Relaxed structures from a DFT study of atomic F adsorbed on Rh(111) precovered with 9.9 AlF per nm²

They can include metastable forms and reference structures, such as a clean host or a free molecule. Learned potentials proposed many of the starting structures, and made any amorphous part.

A slab (Al10F11Rh64), relaxed in rev-vdW-DF2 with the first 32 atoms held:
85
Lattice="10.7803 0 0 -5.3901 9.336 0 0 0 22.5" pbc="T T F"
Rh 0 1.556 6
Rh 2.695 1.556 6
Rh 5.39 1.556 6
Rh 8.085 1.556 6
Rh -1.347 3.89 6
Rh 1.347 3.89 6
Rh 4.043 3.89 6
Rh 6.738 3.89 6
Rh -2.695 6.224 6
Rh 0 6.224 6
Rh 2.695 6.224 6
Rh 5.39 6.224 6
Rh -4.043 8.558 6
Rh -1.348 8.558 6
Rh 1.348 8.558 6
Rh 4.043 8.558 6
Rh 1.347 0.778 8.2
Rh 4.043 0.778 8.2
Rh 6.738 0.778 8.2
Rh 9.433 0.778 8.2
Rh 0 3.112 8.2
Rh 2.695 3.112 8.2
Rh 5.39 3.112 8.2
Rh 8.085 3.112 8.2
Rh -1.347 5.446 8.2
Rh 1.347 5.446 8.2
Rh 4.043 5.446 8.2
Rh 6.738 5.446 8.2
Rh -2.695 7.78 8.2
Rh 0 7.78 8.2
Rh 2.695 7.78 8.2
Rh 5.39 7.78 8.2
Rh 5.387 0.041 10.345
Rh 2.728 4.649 10.347
Rh 8.049 4.65 10.345
Rh -0.002 4.678 10.346
Rh -1.347 7.002 10.347
Rh 1.338 6.999 10.346
Rh 2.678 0.009 10.385
Rh 8.103 0.009 10.386
Rh 10.776 0.003 10.405
Rh 1.343 2.319 10.39
Rh 4.041 2.336 10.437
Rh 6.744 2.33 10.434
Rh 9.434 2.314 10.386
Rh 5.388 4.668 10.437
Rh 4.054 7.013 10.39
Rh 6.721 7.013 10.385
Rh -1.359 3.949 12.46
Rh 1.344 3.952 12.466
Rh -2.651 6.203 12.48
Rh 2.64 6.197 12.466
Rh -1.307 8.53 12.48
Rh 1.291 8.539 12.46
Rh -0.003 6.226 12.636
Rh 5.386 1.532 12.732
Rh 4.012 3.908 12.742
Rh 6.757 3.905 12.732
Rh -4.024 8.547 12.664
Rh -0.008 1.626 12.771
Rh 2.677 1.55 12.78
Rh 8.09 1.553 12.777
Rh 5.386 6.243 12.78
Rh 3.978 8.53 12.772
Al -1.345 2.893 14.546
Al 1.378 2.883 14.545
Al 3.583 6.701 14.545
Al -3.601 6.803 14.54
Al -2.302 9.053 14.54
Al 2.212 9.053 14.546
Al -5.387 9.334 14.537
F -0.019 6.235 14.645
Al 4.002 2.268 14.702
Al 6.798 2.298 14.696
Al 5.427 4.736 14.702
F 0.017 3.197 15.725
F 2.63 7.722 15.725
F 3.887 0.746 15.81
F 6.868 0.782 15.799
F 2.664 2.99 15.803
F 8.146 2.996 15.799
F 5.403 3.104 15.844
F 4.134 5.533 15.804
F 6.689 5.597 15.81
F 10.663 0.069 16.215

A slab (Al10F11Rh64), relaxed in rev-vdW-DF2 with the first 32 atoms held:
85
Lattice="10.7803 0 0 -5.3901 9.336 0 0 0 22.5" pbc="T T F"
Rh 0 1.556 6
Rh 2.695 1.556 6
Rh 5.39 1.556 6
Rh 8.085 1.556 6
Rh -1.347 3.89 6
Rh 1.347 3.89 6
Rh 4.043 3.89 6
Rh 6.738 3.89 6
Rh -2.695 6.224 6
Rh 0 6.224 6
Rh 2.695 6.224 6
Rh 5.39 6.224 6
Rh -4.043 8.558 6
Rh -1.348 8.558 6
Rh 1.348 8.558 6
Rh 4.043 8.558 6
Rh 1.347 0.778 8.2
Rh 4.043 0.778 8.2
Rh 6.738 0.778 8.2
Rh 9.433 0.778 8.2
Rh 0 3.112 8.2
Rh 2.695 3.112 8.2
Rh 5.39 3.112 8.2
Rh 8.085 3.112 8.2
Rh -1.347 5.446 8.2
Rh 1.347 5.446 8.2
Rh 4.043 5.446 8.2
Rh 6.738 5.446 8.2
Rh -2.695 7.78 8.2
Rh 0 7.78 8.2
Rh 2.695 7.78 8.2
Rh 5.39 7.78 8.2
Rh 0.004 4.689 10.327
Rh -1.332 6.999 10.331
Rh 1.333 6.995 10.33
Rh 2.673 0.015 10.387
Rh 5.389 0.017 10.356
Rh 8.101 0.011 10.379
Rh 10.776 0.001 10.425
Rh 1.349 2.315 10.387
Rh 4.045 2.339 10.437
Rh 6.732 2.333 10.424
Rh 9.427 2.315 10.392
Rh 2.709 4.661 10.358
Rh 5.385 4.668 10.423
Rh 8.073 4.665 10.354
Rh 4.056 7.015 10.384
Rh 6.717 7.011 10.398
Rh -1.32 3.913 12.472
Rh 1.293 3.918 12.469
Rh -2.663 6.247 12.485
Rh 2.643 6.255 12.47
Rh -1.357 8.519 12.461
Rh 1.345 8.517 12.462
Rh -0.011 6.228 12.607
Rh 6.736 3.899 12.666
Rh -4.039 8.561 12.745
Rh 5.387 1.499 12.795
Rh -0.005 1.573 12.75
Rh 2.699 1.567 12.772
Rh 8.069 1.577 12.795
Rh 3.981 3.929 12.791
Rh 5.392 6.214 12.786
Rh 4.026 8.559 12.768
Al 4.042 0.214 14.557
Al 6.77 0.214 14.559
Al 5.389 3.122 14.562
Al 2.205 3.412 14.558
Al 8.494 3.426 14.554
Al 7.185 5.662 14.557
Al 3.568 5.773 14.559
F -0.015 6.251 14.621
Al 1.408 0.827 14.712
Al 9.389 0.863 14.73
Al 5.425 7.727 14.723
F 2.613 4.749 15.735
F 0.015 9.23 15.732
F 2.756 0.126 15.813
F 8.049 0.14 15.827
F 1.486 2.342 15.814
F 9.281 2.387 15.826
F 4.131 6.928 15.822
F 6.687 6.87 15.825
F 0.015 0.026 15.866
F 5.265 3.044 16.239

A slab (Al10F10Rh64), relaxed in rev-vdW-DF2 with the first 32 atoms held:
84
Lattice="10.7803 0 0 -5.3901 9.336 0 0 0 22.5" pbc="T T F"
Rh 0 1.556 6
Rh 2.695 1.556 6
Rh 5.39 1.556 6
Rh 8.085 1.556 6
Rh -1.347 3.89 6
Rh 1.347 3.89 6
Rh 4.043 3.89 6
Rh 6.738 3.89 6
Rh -2.695 6.224 6
Rh 0 6.224 6
Rh 2.695 6.224 6
Rh 5.39 6.224 6
Rh -4.043 8.558 6
Rh -1.348 8.558 6
Rh 1.348 8.558 6
Rh 4.043 8.558 6
Rh 1.347 0.778 8.2
Rh 4.043 0.778 8.2
Rh 6.738 0.778 8.2
Rh 9.433 0.778 8.2
Rh 0 3.112 8.2
Rh 2.695 3.112 8.2
Rh 5.39 3.112 8.2
Rh 8.085 3.112 8.2
Rh -1.347 5.446 8.2
Rh 1.347 5.446 8.2
Rh 4.043 5.446 8.2
Rh 6.738 5.446 8.2
Rh -2.695 7.78 8.2
Rh 0 7.78 8.2
Rh 2.695 7.78 8.2
Rh 5.39 7.78 8.2
Rh -0.003 4.661 10.324
Rh -1.358 7.008 10.327
Rh 1.352 7.008 10.324
Rh 2.68 0.01 10.389
Rh 5.389 0.043 10.351
Rh 8.102 0.01 10.391
Rh 10.775 0.003 10.399
Rh 1.347 2.319 10.395
Rh 4.042 2.336 10.438
Rh 6.744 2.33 10.434
Rh 9.432 2.314 10.391
Rh 2.732 4.646 10.354
Rh 8.047 4.648 10.351
Rh 5.388 4.668 10.438
Rh 4.055 7.01 10.395
Rh 6.721 7.01 10.389
Rh -1.35 3.962 12.48
Rh 1.33 3.968 12.483
Rh -2.634 6.206 12.501
Rh -0.006 6.227 12.501
Rh 2.619 6.2 12.483
Rh -1.301 8.514 12.501
Rh 1.284 8.524 12.48
Rh -4.023 8.547 12.645
Rh 5.385 1.533 12.728
Rh 4.011 3.908 12.741
Rh 6.755 3.906 12.728
Rh 2.679 1.549 12.777
Rh -0.006 1.622 12.759
Rh 8.088 1.554 12.767
Rh 5.388 6.242 12.777
Rh 3.982 8.53 12.759
Al -1.345 2.853 14.539
Al 1.38 2.854 14.537
Al 3.609 6.714 14.537
Al -3.627 6.82 14.539
Al -2.33 9.068 14.539
Al 2.247 9.074 14.538
Al -5.379 9.329 14.528
Al 4.005 2.268 14.7
Al 6.797 2.3 14.69
Al 5.428 4.733 14.7
F 0.017 3.198 15.72
F 2.63 7.722 15.72
F 3.887 0.747 15.809
F 6.877 0.782 15.796
F 2.661 2.985 15.802
F 8.151 2.989 15.796
F 5.405 3.103 15.846
F 4.136 5.539 15.802
F 6.686 5.596 15.809
F 10.61 0.099 16.203
